Relaxed surfaces of Sc4SbS3 (P63/mmc)

Miller indices refer to the conventional cell with roughly a = 3.8 Å, c = 25.4 Å. A slab's termination, or an adsorbate's site, needn't be the most stable one. Unless it was free, the lattice is the bulk crystal's, which may come from another functional.

A (10-12) slab (24 S, 8 Sb and 32 Sc atoms), relaxed in r2SCAN+rVV10:
64
Lattice="3.7539 0 0 0 25.957 0 0 0 29.5877" pbc="T T F"
Sb 0 17.677 7.199
Sc 1.877 15.713 8.257
S 0 13.959 8.873
Sc 1.877 19.05 8.968
Sc 0 22.018 8.963
S 0 0.497 9.675
Sc 1.877 12.38 9.836
S 0 10.602 10.123
S 1.877 23.28 10.051
S 0 20.118 10.514
Sb 1.877 16.853 10.814
Sc 1.877 1.549 10.903
Sc 1.877 9.024 10.997
S 0 7.246 11.236
Sc 0 14.778 11.432
Sc 0 24.537 11.358
Sc 1.877 21.361 11.875
Sc 1.877 5.636 11.976
Sb 0 3.442 12.168
S 1.877 13.201 12.181
Sc 0 18.372 12.357
Sc 0 11.51 12.683
S 1.877 25.749 12.74
S 0 22.62 13.213
S 1.877 9.795 13.334
S 1.877 19.5 13.722
Sc 0 8.024 13.801
Sc 0 1.021 14.049
Sb 0 16.046 14.06
S 1.877 6.334 14.389
Sc 1.877 13.967 14.637
Sc 1.877 23.87 14.567
Sc 0 4.661 14.95
Sc 0 20.714 15.021
S 0 12.294 15.198
Sb 1.877 2.582 15.528
Sc 1.877 17.606 15.539
Sc 1.877 10.603 15.786
S 0 25.085 15.865
S 0 8.832 16.253
S 1.877 21.964 16.375
S 0 18.836 16.848
Sc 1.877 7.118 16.905
Sc 1.877 0.256 17.23
S 0 5.427 17.407
Sb 1.877 15.186 17.42
Sc 0 12.992 17.611
Sc 0 23.224 17.713
Sc 1.877 3.849 18.156
Sc 1.877 20.048 18.23
S 1.877 11.382 18.352
Sc 0 9.604 18.591
Sc 0 17.079 18.685
Sb 0 1.774 18.774
S 1.877 24.467 19.073
S 1.877 8.026 19.465
S 0 21.305 19.537
Sc 0 6.248 19.752
S 1.877 18.131 19.912
Sc 1.877 22.567 20.625
Sc 0 25.535 20.62
S 1.877 4.668 20.715
Sc 0 2.915 21.331
Sb 1.877 0.951 22.389

A (10-11) slab (24 S, 8 Sb and 32 Sc atoms), relaxed in r2SCAN+rVV10 with the first 41 atoms held:
64
Lattice="3.7539 0 0 1.877 25.3388 0 0 0 31.5581" pbc="T T F"
Sc 1.877 10 11.825
S 3.754 1.811 11.858
Sc 3.754 19.742 11.993
S 1.877 14.411 12.396
S 3.754 24.088 12.555
S 3.754 8.425 12.714
Sc 1.877 3.094 13.117
Sc 3.754 12.836 13.285
S 1.877 21.025 13.251
Sc 1.877 6.864 13.605
Sc 3.754 0.097 13.822
Sb 3.754 17.579 13.898
S 1.877 11.21 14.167
Sb 3.754 4.84 14.436
Sc 3.754 22.322 14.512
Sc 1.877 15.555 14.729
Sc 3.754 9.583 15.049
S 1.877 1.394 15.083
Sc 1.877 19.325 15.217
S 3.754 13.994 15.62
S 1.877 23.67 15.779
S 1.877 8.008 15.938
Sc 3.754 2.677 16.341
Sc 1.877 12.419 16.509
S 3.754 20.608 16.476
Sc 3.754 6.447 16.829
Sc 3.754 25.019 17.046
Sb 1.877 17.162 17.122
S 3.754 10.792 17.391
Sb 1.877 4.423 17.66
Sc 1.877 21.905 17.736
Sc 3.754 15.138 17.953
S 3.754 0.977 18.307
Sc 1.877 9.166 18.273
Sc 3.754 18.908 18.441
S 1.877 13.577 18.844
S 3.754 23.253 19.003
S 3.754 7.591 19.162
Sc 1.877 2.26 19.565
Sc 3.754 12.002 19.733
S 1.877 20.191 19.7
Sb 3.754 18.38 7.108
Sc 1.877 16.502 8.33
Sc 1.877 19.934 8.729
S 3.754 14.774 9.099
S 1.877 24.597 9.464
S 3.754 21.348 9.937
Sc 1.877 13.272 10.224
Sc 1.877 0.34 10.703
Sb 1.877 17.958 10.718
S 3.754 11.519 10.81
Sc 1.877 22.748 11.218
Sc 3.754 15.922 11.517
Sc 1.877 6.08 20.04
Sc 1.877 24.607 20.253
S 1.877 10.481 20.75
Sc 3.754 21.563 20.727
Sb 3.754 4.039 20.835
Sc 3.754 8.727 21.335
S 1.877 0.586 21.624
S 1.877 7.219 22.461
Sc 3.754 2.052 22.802
Sc 3.754 5.486 23.225
Sb 1.877 3.596 24.442

A (10-13) slab (24 S, 8 Sb and 32 Sc atoms), relaxed in r2SCAN+rVV10 with the first 23 atoms held:
64
Lattice="3.7539 0 0 1.877 26.9557 0 0 0 27.5281" pbc="T T F"
Sc 3.754 9.975 11.781
S 1.877 8.185 12.249
Sc 3.754 16.989 12.179
Sc 1.877 20.068 12.211
Sc 3.754 23.257 12.286
Sc 1.877 26.336 12.319
Sc 3.754 6.394 12.716
S 1.877 4.652 13.203
Sb 3.754 14.433 13.512
Sc 3.754 2.923 13.694
S 1.877 17.934 13.708
Sc 1.877 12.27 13.834
S 3.754 21.074 13.764
S 1.877 24.214 13.82
Sb 1.877 0.76 14.017
S 3.754 10.541 14.325
Sc 1.877 8.799 14.812
Sc 1.877 15.813 15.209
Sc 3.754 18.892 15.242
S 3.754 7.008 15.279
Sc 1.877 22.081 15.317
Sc 3.754 25.159 15.35
Sc 1.877 5.218 15.747
Sb 3.754 16.85 7.099
Sc 1.877 14.738 7.845
S 3.754 23.161 7.809
S 1.877 26.497 7.855
S 3.754 12.88 8.209
Sc 1.877 11.163 8.976
Sc 1.877 18.026 9.021
S 3.754 9.329 9.124
Sc 1.877 24.283 9.055
Sc 1.877 0.388 9.23
Sc 3.754 21.269 9.36
Sc 1.877 7.659 9.873
S 3.754 5.859 10.073
Sb 1.877 15.592 10.511
S 3.754 19.025 10.62
Sc 1.877 4.206 10.737
Sb 3.754 2.026 10.777
Sc 3.754 13.404 10.82
S 1.877 22.224 10.786
S 3.754 25.343 10.76
S 1.877 11.721 11.374
S 3.754 3.467 16.157
Sc 1.877 1.781 16.712
S 3.754 16.793 16.707
S 1.877 19.952 16.71
Sc 3.754 10.996 16.794
Sb 1.877 13.186 16.8
S 3.754 23.088 16.931
Sb 1.877 26.546 17.026
S 1.877 9.338 17.454
Sc 3.754 7.535 17.654
Sc 1.877 17.832 18.182
Sc 3.754 20.838 18.158
Sc 3.754 14.866 18.326
S 1.877 5.862 18.404
Sc 1.877 24.115 18.53
Sc 3.754 4.023 18.554
S 1.877 2.307 19.323
Sc 3.754 0.443 19.687
S 1.877 15.827 19.67
Sb 3.754 25.287 20.443

A (20-23) slab (42 S, 14 Sb and 56 Sc atoms), relaxed in r2SCAN+rVV10 with the first 71 atoms held:
112
Lattice="3.7539 0 0 1.877 51.1964 0 0 0 30.5914" pbc="T T F"
S 1.877 46.238 11.809
Sc 1.877 2.444 12.141
S 3.754 7.789 12.075
S 1.877 13.783 12.134
Sc 3.754 19.129 12.067
S 1.877 36.385 12.104
Sb 3.754 42.758 12.237
S 1.877 26.531 12.4
Sc 1.877 50.605 12.656
Sc 1.877 6.175 12.865
Sc 3.754 12.156 12.922
S 3.754 23.431 12.902
Sc 3.754 34.705 12.882
Sc 1.877 40.686 12.939
Sc 3.754 47.453 13.148
S 1.877 20.33 13.404
Sb 3.754 4.103 13.567
S 1.877 10.477 13.7
Sc 3.754 27.732 13.737
S 1.877 33.078 13.67
S 3.754 39.072 13.73
Sc 1.877 44.417 13.663
Sb 3.754 16.85 13.833
S 1.877 0.623 13.996
Sc 1.877 24.697 14.252
Sc 3.754 8.798 14.478
Sc 1.877 14.778 14.535
Sc 3.754 31.464 14.461
Sc 1.877 37.444 14.518
S 1.877 48.719 14.498
Sc 3.754 21.545 14.744
S 3.754 45.619 15
Sb 1.877 29.391 15.163
Sc 3.754 1.824 15.333
S 1.877 7.17 15.266
S 3.754 13.164 15.325
Sc 1.877 18.51 15.259
S 3.754 35.765 15.296
Sb 1.877 42.139 15.429
S 3.754 25.911 15.591
Sc 3.754 49.985 15.847
Sc 3.754 5.556 16.057
Sc 1.877 11.536 16.113
S 1.877 22.811 16.094
Sc 1.877 34.086 16.074
Sc 3.754 40.067 16.13
Sc 1.877 46.834 16.34
S 3.754 19.711 16.596
Sb 1.877 3.484 16.758
S 3.754 9.857 16.891
Sc 1.877 27.113 16.928
S 3.754 32.459 16.862
S 1.877 38.452 16.921
Sc 3.754 43.798 16.855
Sb 1.877 16.231 17.024
S 0 0.004 17.187
Sc 3.754 24.077 17.443
Sc 1.877 8.178 17.669
Sc 3.754 14.159 17.726
Sc 1.877 30.844 17.652
Sc 3.754 36.825 17.709
S 3.754 48.1 17.689
Sc 1.877 20.926 17.935
S 1.877 45 18.192
Sb 3.754 28.772 18.354
Sc 1.877 1.205 18.524
S 3.754 6.551 18.458
S 1.877 12.545 18.517
Sc 3.754 17.89 18.45
S 1.877 35.146 18.487
S 1.877 25.292 18.783
Sb 3.754 18.101 7.119
Sc 1.877 16.137 8.21
Sb 1.877 43.464 8.736
Sc 1.877 19.538 8.847
S 3.754 14.36 8.866
Sc 3.754 41.473 9.772
Sc 1.877 12.789 9.898
S 3.754 20.929 10.115
S 3.754 11.012 10.42
S 1.877 39.693 10.443
Sc 3.754 44.901 10.463
Sb 1.877 17.432 10.688
S 3.754 1.267 10.964
Sc 3.754 25.222 11.285
Sc 3.754 15.346 11.352
Sc 1.877 9.505 11.473
Sc 3.754 38.125 11.494
Sc 1.877 22.157 11.564
Sc 3.754 10.831 19.116
Sc 3.754 33.411 19.097
Sc 1.877 49.389 19.113
Sc 1.877 4.994 19.239
S 3.754 22.229 19.166
Sc 3.754 46.402 19.441
S 1.877 18.983 19.84
Sb 3.754 2.911 19.902
S 1.877 31.841 20.144
S 1.877 9.328 20.172
Sc 3.754 26.579 20.186
Sc 1.877 23.335 20.476
S 3.754 50.674 20.482
Sc 3.754 7.554 20.69
S 1.877 47.403 20.733
Sc 3.754 30.067 20.828
Sc 3.754 20.51 20.948
S 1.877 5.986 21.722
Sc 3.754 0.817 21.761
Sb 1.877 28.085 21.867
S 1.877 21.591 22.245
Sc 3.754 4.215 22.379
Sb 1.877 2.264 23.488

A (10-16) slab (24 S, 8 Sb and 32 Sc atoms), relaxed in r2SCAN+rVV10:
64
Lattice="3.7539 0 0 0 31.8115 0 0 0 24.5072" pbc="T T F"
S 1.877 16.736 7.512
Sb 1.877 28.196 7.648
Sc 0 22.341 7.942
S 1.877 0.341 8.227
Sb 1.877 11.636 8.338
Sc 0 30.346 8.274
S 1.877 3.918 8.383
Sc 1.877 25.284 8.444
S 1.877 7.533 8.463
Sc 1.877 14.481 8.468
S 0 19.91 8.521
Sc 0 2.125 8.623
Sc 0 9.369 8.58
Sc 0 5.706 8.78
Sc 0 17.395 9.084
S 1.877 22.867 9.507
S 0 14.885 10.046
Sc 1.877 20.401 10.249
Sb 0 26.144 10.434
Sc 0 12.318 10.594
Sc 1.877 28.306 10.674
S 0 30.125 10.785
Sc 1.877 0.141 10.915
S 1.877 17.864 10.958
S 0 1.966 11.057
Sc 1.877 3.82 11.093
Sc 1.877 7.358 11.152
Sc 0 23.344 11.161
S 0 5.594 11.266
Sb 0 9.543 11.333
Sc 1.877 15.323 11.768
S 0 20.91 12.088
S 1.877 12.811 12.42
Sc 0 18.398 12.739
Sb 1.877 24.178 13.175
S 1.877 28.127 13.242
Sc 1.877 10.377 13.346
Sc 0 26.363 13.355
Sc 0 29.901 13.415
S 0 15.857 13.55
S 1.877 31.755 13.45
Sc 0 1.769 13.593
S 1.877 3.597 13.722
Sc 0 5.416 13.834
Sc 1.877 21.404 13.913
Sb 1.877 7.577 14.073
Sc 0 13.321 14.259
S 1.877 18.836 14.461
S 0 10.855 15
Sc 1.877 16.327 15.423
Sc 1.877 28.015 15.728
Sc 1.877 24.353 15.927
Sc 1.877 31.596 15.884
S 1.877 13.812 15.986
Sc 0 19.24 16.04
S 0 26.189 16.044
Sc 0 8.437 16.063
S 0 29.804 16.125
Sc 1.877 3.375 16.233
Sb 0 22.085 16.169
S 0 1.569 16.281
Sc 1.877 11.38 16.565
Sb 0 5.526 16.859
S 0 16.985 16.995

A (20-21) slab (42 S, 14 Sb and 56 Sc atoms), relaxed in r2SCAN+rVV10 with the first 72 atoms held:
112
Lattice="3.7539 0 0 1.877 50.3639 0 0 0 30.8508" pbc="T T F"
Sc 1.877 1.007 11.737
S 1.877 34.324 11.721
Sc 3.754 20.285 11.898
Sc 1.877 38.763 12.008
S 3.754 24.657 12.181
Sb 1.877 43.535 12.316
Sc 1.877 10.552 12.355
Sc 3.754 29.03 12.464
S 1.877 14.99 12.642
Sc 1.877 48.307 12.625
Sc 3.754 32.823 12.709
S 3.754 2.382 12.912
S 3.754 37.196 12.992
S 1.877 21.646 13.072
S 3.754 9.037 13.343
Sc 3.754 41.569 13.275
Sc 1.877 26.084 13.359
Sc 3.754 45.362 13.52
Sc 3.754 13.476 13.63
Sb 1.877 30.857 13.668
S 3.754 49.734 13.803
Sb 3.754 18.248 13.938
Sc 1.877 35.629 13.977
Sc 1.877 3.743 14.086
Sc 3.754 23.02 14.247
Sc 1.877 7.536 14.331
S 1.877 40.067 14.264
S 3.754 27.459 14.534
S 1.877 11.909 14.614
S 1.877 46.723 14.694
Sc 1.877 16.282 14.897
Sc 3.754 0.797 14.982
S 3.754 34.114 14.965
Sc 1.877 20.075 15.143
Sb 3.754 5.57 15.29
Sc 3.754 38.553 15.252
S 1.877 24.447 15.425
Sc 3.754 10.342 15.599
Sb 3.754 43.325 15.561
Sc 1.877 28.82 15.708
S 3.754 14.781 15.886
Sc 3.754 48.097 15.869
Sc 1.877 32.613 15.954
S 1.877 2.172 16.156
S 1.877 36.986 16.236
S 3.754 21.436 16.317
Sc 1.877 41.359 16.519
S 1.877 8.827 16.587
Sc 3.754 25.874 16.604
Sc 1.877 45.152 16.765
Sc 1.877 13.266 16.874
Sb 3.754 30.647 16.912
S 1.877 49.524 17.048
Sb 1.877 18.038 17.183
Sc 3.754 35.419 17.221
Sc 3.754 3.533 17.33
Sc 1.877 22.811 17.491
S 3.754 39.858 17.508
Sc 3.754 7.326 17.576
S 1.877 27.249 17.778
S 3.754 11.699 17.859
S 3.754 46.513 17.939
Sc 3.754 16.072 18.141
Sc 1.877 0.588 18.226
S 1.877 33.904 18.209
Sc 3.754 19.865 18.387
Sb 1.877 5.36 18.534
Sc 1.877 38.343 18.496
S 3.754 24.238 18.67
Sc 1.877 10.132 18.843
Sc 3.754 28.61 18.952
S 1.877 14.571 19.13
Sb 3.754 18.637 7.084
Sc 3.754 23.477 8.111
Sc 1.877 16.847 8.421
Sc 1.877 20.371 8.52
Sb 3.754 43.77 8.686
S 1.877 24.974 8.935
Sc 3.754 38.917 9.101
S 3.754 15.16 9.329
S 1.877 37.318 9.72
Sc 3.754 48.531 9.727
S 3.754 21.75 9.842
Sc 1.877 41.898 9.933
Sc 1.877 45.463 10.175
Sc 3.754 26.206 10.29
S 1.877 50.06 10.493
Sc 1.877 13.717 10.554
Sb 1.877 18.461 10.695
Sc 3.754 35.934 10.916
Sc 1.877 23.227 10.992
S 3.754 40.372 11.059
S 3.754 12.003 11.237
S 1.877 27.776 11.209
S 3.754 46.84 11.484
Sc 3.754 16.469 11.662
Sc 3.754 32.449 19.177
S 1.877 21.117 19.411
S 3.754 1.917 19.53
S 3.754 36.889 19.606
Sc 1.877 25.731 19.693
S 3.754 8.643 19.965
Sb 1.877 30.461 20.102
Sc 1.877 35.178 20.304
Sc 1.877 3.475 20.594
Sc 1.877 6.961 20.823
S 3.754 27.021 21.095
S 3.754 33.734 21.523
Sb 3.754 5.126 22.119
Sc 1.877 28.583 22.177
Sc 1.877 32.046 22.401
Sb 3.754 30.225 23.704

A (1 1 -2 16) slab (54 S, 18 Sb and 72 Sc atoms), relaxed in r2SCAN+rVV10:
144
Lattice="6.502 0 0 0 39.1584 0 0 0 25.0421" pbc="T T F"
Sb 0.843 13.819 7.277
Sb 5.659 33.398 7.277
S 5.297 8.471 7.477
Sc 6.236 11.026 7.533
S 1.205 28.05 7.477
Sc 0.266 30.605 7.533
S 3.184 3.676 7.755
S 5.443 18.7 7.827
S 3.318 23.255 7.755
S 1.059 38.279 7.827
Sc 4.211 6.044 7.967
Sc 2.291 25.623 7.967
Sc 0.05 16.408 8.076
Sc 6.452 35.987 8.076
Sc 2.05 1.439 8.205
Sc 4.452 21.019 8.205
Sb 4.021 12.22 8.547
Sb 2.481 31.799 8.547
Sc 3.273 9.347 8.748
Sc 3.229 28.927 8.748
S 2.12 7.023 8.754
S 4.382 26.603 8.754
S 6.44 2.331 9.023
S 2.182 17.254 8.973
S 0.062 21.91 9.023
S 4.32 36.834 8.973
Sc 1.162 4.625 9.133
Sc 3.048 14.842 9.07
Sc 5.34 24.205 9.133
Sc 3.454 34.421 9.07
Sc 0.984 19.514 9.258
Sc 5.518 39.093 9.258
Sc 6.476 7.938 9.799
Sc 0.026 27.517 9.799
Sb 1.012 10.667 9.951
Sb 5.49 30.247 9.951
Sc 4.332 3.286 10.148
S 5.435 5.602 10.073
Sc 6.38 13.371 10.052
S 5.313 15.711 10.142
Sc 2.17 22.866 10.148
S 1.067 25.181 10.073
Sc 0.122 32.95 10.052
S 1.189 35.29 10.142
Sc 4.324 18.086 10.159
Sc 2.178 37.665 10.159
S 3.274 0.884 10.284
S 3.228 20.463 10.284
Sc 3.255 6.531 11.11
Sc 3.247 26.11 11.11
Sb 4.316 9.211 11.285
S 2.083 14.24 11.302
Sc 1.013 16.616 11.28
Sb 2.186 28.791 11.285
S 4.419 33.819 11.302
Sc 5.489 36.195 11.28
Sc 1.086 1.816 11.397
S 2.187 4.178 11.373
Sc 3.205 11.891 11.359
S 6.484 19.016 11.448
Sc 5.416 21.395 11.397
S 4.315 23.758 11.373
Sc 3.297 31.47 11.359
S 0.018 38.595 11.448
Sc 6.471 5.125 12.34
Sc 0.031 24.704 12.34
Sc 4.296 15.185 12.45
Sc 2.206 34.764 12.45
Sb 1.045 7.776 12.521
S 5.394 12.8 12.47
S 3.251 17.566 12.521
Sb 5.457 27.356 12.521
S 1.108 32.38 12.47
S 3.251 37.145 12.521
Sc 4.296 0.368 12.593
S 5.394 2.752 12.572
Sc 2.206 19.947 12.593
S 1.108 22.332 12.572
Sc 6.471 10.428 12.702
Sc 0.031 30.007 12.702
Sc 1.086 13.737 13.645
S 0.018 16.116 13.594
Sc 5.416 33.316 13.645
S 6.484 35.696 13.594
S 2.083 1.313 13.74
Sc 3.205 3.662 13.684
S 2.187 11.374 13.669
S 4.419 20.892 13.74
Sc 3.297 23.241 13.684
S 4.315 30.954 13.669
Sb 4.316 6.341 13.757
Sc 5.489 18.516 13.762
Sb 2.186 25.921 13.757
Sc 1.013 38.095 13.762
Sc 3.255 9.022 13.932
Sc 3.247 28.601 13.932
S 3.274 14.669 14.759
S 3.228 34.248 14.759
Sc 4.332 12.266 14.894
Sc 2.178 17.046 14.883
S 1.189 19.421 14.901
Sc 2.17 31.846 14.894
Sc 4.324 36.625 14.883
S 5.313 39 14.901
Sc 6.38 2.182 14.99
S 5.435 9.951 14.97
Sc 0.122 21.761 14.99
S 1.067 29.53 14.97
Sb 1.012 4.885 15.091
Sb 5.49 24.465 15.091
Sc 6.476 7.615 15.243
Sc 0.026 27.194 15.243
Sc 5.518 15.618 15.784
Sc 0.984 35.198 15.784
Sc 1.162 10.927 15.909
Sc 5.34 30.507 15.909
Sc 3.048 0.711 15.972
S 6.44 13.222 16.019
Sc 3.454 20.29 15.972
S 0.062 32.801 16.019
S 4.32 17.878 16.069
S 2.182 37.457 16.069
Sc 3.273 6.205 16.294
S 2.12 8.529 16.288
Sc 3.229 25.785 16.294
S 4.382 28.109 16.288
Sb 4.021 3.333 16.495
Sb 2.481 22.912 16.495
Sc 2.05 14.113 16.837
Sc 4.452 33.693 16.837
Sc 6.452 18.724 16.966
Sc 0.05 38.303 16.966
Sc 4.211 9.509 17.075
Sc 2.291 29.088 17.075
S 1.059 16.432 17.215
S 5.443 36.011 17.215
S 3.184 11.877 17.287
S 3.318 31.456 17.287
Sc 6.236 4.527 17.509
Sc 0.266 24.106 17.509
S 5.297 7.082 17.565
S 1.205 26.661 17.565
Sb 0.843 1.734 17.766
Sb 5.659 21.313 17.766
